Relaxed structures: P3121 AlPO4(0001) on P63/mmc MgMoN2(0001)

2 cells of AlPO4(0001) on 6 of MgMoN2(0001), with [2-1-10] along [1-100]; the film is strained by +2.9% and +2.9% in the plane and −2.1% along its normal. The learned potential PET-MAD placed the film on the substrate, for up to three pairs of terminations. DFT then relaxed up to 6 Å on each side of the interface, with the rest of the substrate held and the rest of the film rigid, and the same atoms of each slab alone.

The interface (12 Al, 30 Mg, 30 Mo, 60 N, 48 O and 12 P atoms), relaxed in r2SCAN+rVV10:
192
Lattice="0 5.0339 0 -8.7189 0 0 0 0 60.48" pbc="T T F"
Mg -8.714 0.036 6.565
Mg -5.808 0.036 6.565
Mg -2.902 0.036 6.565
N -7.263 4.212 7.738
N -4.357 4.212 7.738
N -1.451 4.212 7.738
N -8.717 1.663 7.806
N -5.811 1.663 7.806
N -2.904 1.663 7.806
Mo -7.265 0.851 9.047
Mo -4.359 0.851 9.047
Mo -1.452 0.851 9.047
Mo -5.812 3.339 8.98
Mo -2.906 3.339 8.98
Mo 0 3.339 8.98
N -5.812 1.691 10.327
N -2.906 1.691 10.327
N 0.001 1.691 10.327
N -7.264 4.181 10.286
N -4.358 4.181 10.286
N -1.452 4.181 10.286
Mg -7.265 2.523 11.625
Mg -4.359 2.523 11.625
Mg -1.452 2.523 11.625
Mg -8.717 5.031 11.62
Mg -5.811 5.031 11.62
Mg -2.905 5.031 11.62
N -7.266 0.839 12.965
N -4.359 0.839 12.965
N -1.453 0.839 12.965
N -5.813 3.356 12.965
N -2.906 3.356 12.965
N 0 3.356 12.965
Mo -5.813 1.678 14.257
Mo -2.906 1.678 14.257
Mo 0 1.678 14.257
Mo -7.266 4.195 14.257
Mo -4.359 4.195 14.257
Mo -1.453 4.195 14.257
N -7.266 0.839 15.549
N -4.359 0.839 15.549
N -1.453 0.839 15.549
N -5.813 3.356 15.549
N -2.906 3.356 15.549
N 0 3.356 15.549
Mg -5.813 0 16.883
Mg -2.906 0 16.883
Mg 0 0 16.883
Mg -7.266 2.517 16.883
Mg -4.359 2.517 16.883
Mg -1.453 2.517 16.883
N -5.813 1.678 18.217
N -2.906 1.678 18.217
N 0 1.678 18.217
N -7.266 4.195 18.217
N -4.359 4.195 18.217
N -1.453 4.195 18.217
Mo -7.266 0.839 19.509
Mo -4.359 0.839 19.509
Mo -1.453 0.839 19.509
Mo -5.813 3.356 19.509
Mo -2.906 3.356 19.509
Mo 0 3.356 19.509
N -5.813 1.678 20.801
N -2.906 1.678 20.801
N 0 1.678 20.801
N -7.266 4.195 20.801
N -4.359 4.195 20.801
N -1.453 4.195 20.801
Mg -5.813 0 22.135
Mg -2.906 0 22.135
Mg 0 0 22.135
Mg -7.266 2.517 22.135
Mg -4.359 2.517 22.135
Mg -1.453 2.517 22.135
N -7.266 0.839 23.469
N -4.359 0.839 23.469
N -1.453 0.839 23.469
N -5.813 3.356 23.469
N -2.906 3.356 23.469
N 0 3.356 23.469
Mo -5.813 1.678 24.761
Mo -2.906 1.678 24.761
Mo 0 1.678 24.761
Mo -7.266 4.195 24.761
Mo -4.359 4.195 24.761
Mo -1.453 4.195 24.761
N -7.266 0.839 26.054
N -4.359 0.839 26.054
N -1.453 0.839 26.054
N -5.813 3.356 26.054
N -2.906 3.356 26.054
N 0 3.356 26.054
Mg -5.81 0.002 27.387
Mg -2.908 0.001 27.39
Mg -0.003 0.003 27.388
Mg -7.264 2.517 27.388
Mg -4.359 2.512 27.393
Mg -1.456 2.515 27.391
N -5.808 1.677 28.727
N -2.906 1.672 28.728
N -0.005 1.668 28.734
N -7.276 4.202 28.715
N -4.356 4.198 28.719
N -1.452 4.198 28.734
Mo -7.246 0.842 30.006
Mo -4.358 0.823 30.047
Mo -1.477 0.835 30.03
Mo -0.003 3.349 29.995
Mo -5.805 3.375 30.007
Mo -2.919 3.363 30.014
N -5.798 1.69 31.284
N -2.933 1.701 31.251
N -4.357 4.161 31.254
N -7.34 4.255 31.289
N -8.689 1.626 31.394
N -1.401 4.176 31.375
Mg -7.169 2.588 32.422
Al -0.066 5.004 32.393
Mg -1.578 2.449 32.516
Mg -4.409 2.544 32.587
O -0.924 0.977 33.802
O -8.27 3.799 33.815
O -5.896 3.199 33.888
O -3.164 1.929 34.027
P -6.993 3.832 34.736
P -2.134 1.097 34.78
O -6.698 0.243 35.155
O -2.59 4.733 35.22
O -1.697 1.939 35.991
O -7.248 2.963 35.961
Al -6.696 1.392 36.493
Al -2.175 3.558 36.488
O -5.119 1.622 37.211
O -0.747 4.199 37.218
O -7.781 0.926 37.746
O -3.47 3.44 37.653
P -0.185 0.065 38.306
P -4.554 2.564 38.287
O -1.297 0.972 38.823
O -5.657 3.489 38.823
O -3.98 1.722 39.436
O -8.34 4.239 39.436
Al -2.495 1.09 40.087
Al -6.854 3.607 40.087
O -7.067 2.02 40.767
O -2.707 4.537 40.767
O -1.938 2.206 41.306
O -6.297 4.723 41.306
P -6.539 1.091 41.862
P -2.179 3.608 41.862
O -5.198 1.593 42.4
O -0.839 4.109 42.4
O -7.593 1.059 42.97
O -3.234 3.576 42.97
Al -0.16 0.098 43.639
Al -4.52 2.615 43.639
O -1.453 1.062 44.289
O -5.813 3.579 44.289
O -3.834 1.621 44.898
O -8.193 4.138 44.898
P -2.49 1.099 45.414
P -6.85 3.616 45.414
O -7.069 2.21 45.963
O -2.709 4.727 45.963
O -1.95 2.018 46.511
O -6.31 4.535 46.511
Al -6.538 1.088 47.19
Al -2.179 3.604 47.19
O -5.046 1.692 47.855
O -0.686 4.209 47.855
O -7.758 0.973 48.432
O -3.399 3.49 48.432
P -0.094 0.017 48.989
P -4.441 2.518 48.992
O -1.195 0.822 49.657
O -5.519 3.347 49.695
O -3.815 1.561 49.993
O -8.175 4.121 50.013
Al -2.425 0.978 50.87
Al -6.818 3.522 50.859
O -7.193 1.936 51.544
O -3.036 4.413 51.485
O -1.927 2.186 52.014
O -5.879 4.753 51.995
O -4.982 2.112 52.523
P -6.305 1.266 52.625
P -1.974 3.622 52.559
Al -4.433 3.784 52.592
O -0.722 4.372 52.625
O -3.043 3.669 53.698
O -6.813 1.018 53.962

The strained slab of P3121 AlPO4(0001) alone (12 Al, 48 O and 12 P atoms), relaxed in r2SCAN+rVV10:
72
Lattice="0 5.0339 0 -8.7189 0 0 0 0 34.56" pbc="T T F"
O -6.62 3.535 6.951
O -1.643 1.13 7.226
Al -0.265 1.235 8.338
O -3.977 1.802 8.304
P -7.116 3.757 8.293
P -2.715 1.068 8.36
O -8.443 4.597 8.417
O -7.532 2.198 8.912
O -2.748 4.662 8.897
O -1.661 1.862 9.445
O -6.229 4.414 9.382
Al -6.603 0.97 10.063
Al -2.276 3.458 10.054
O -5.252 1.554 10.926
O -0.893 4.029 10.948
O -7.925 0.807 11.199
O -3.532 3.319 11.239
P -4.618 2.513 11.928
P -0.272 5.014 11.925
O -1.326 0.952 12.463
O -5.685 3.469 12.463
O -4.009 1.702 13.076
O -8.368 4.219 13.076
Al -2.523 1.07 13.727
Al -6.883 3.587 13.727
O -7.096 2.001 14.408
O -2.736 4.517 14.408
O -1.966 2.186 14.947
O -6.326 4.703 14.947
P -6.567 1.071 15.502
P -2.208 3.588 15.502
O -5.227 1.573 16.04
O -0.867 4.09 16.04
O -7.622 1.039 16.61
O -3.263 3.556 16.61
Al -0.189 0.078 17.279
Al -4.548 2.595 17.279
O -1.482 1.042 17.929
O -5.841 3.559 17.929
O -3.862 1.601 18.539
O -8.222 4.118 18.539
P -2.519 1.079 19.054
P -6.878 3.596 19.054
O -7.097 2.19 19.603
O -2.738 4.707 19.603
O -1.979 1.998 20.151
O -6.338 4.515 20.151
Al -6.567 1.068 20.83
Al -2.207 3.585 20.83
O -5.074 1.672 21.495
O -0.715 4.189 21.495
O -7.787 0.953 22.072
O -3.427 3.47 22.072
P -4.469 2.499 22.632
P -0.123 5.031 22.629
O -1.223 0.802 23.297
O -5.548 3.327 23.335
O -3.844 1.541 23.634
O -8.203 4.101 23.653
Al -2.454 0.958 24.51
Al -6.846 3.503 24.499
O -3.064 4.394 25.125
O -7.222 1.916 25.185
O -5.907 4.734 25.635
O -1.955 2.166 25.655
O -5.01 2.092 26.163
P -2.002 3.602 26.199
Al -4.462 3.764 26.232
P -6.333 1.246 26.265
O -0.75 4.352 26.265
O -3.072 3.649 27.338
O -6.841 0.998 27.602
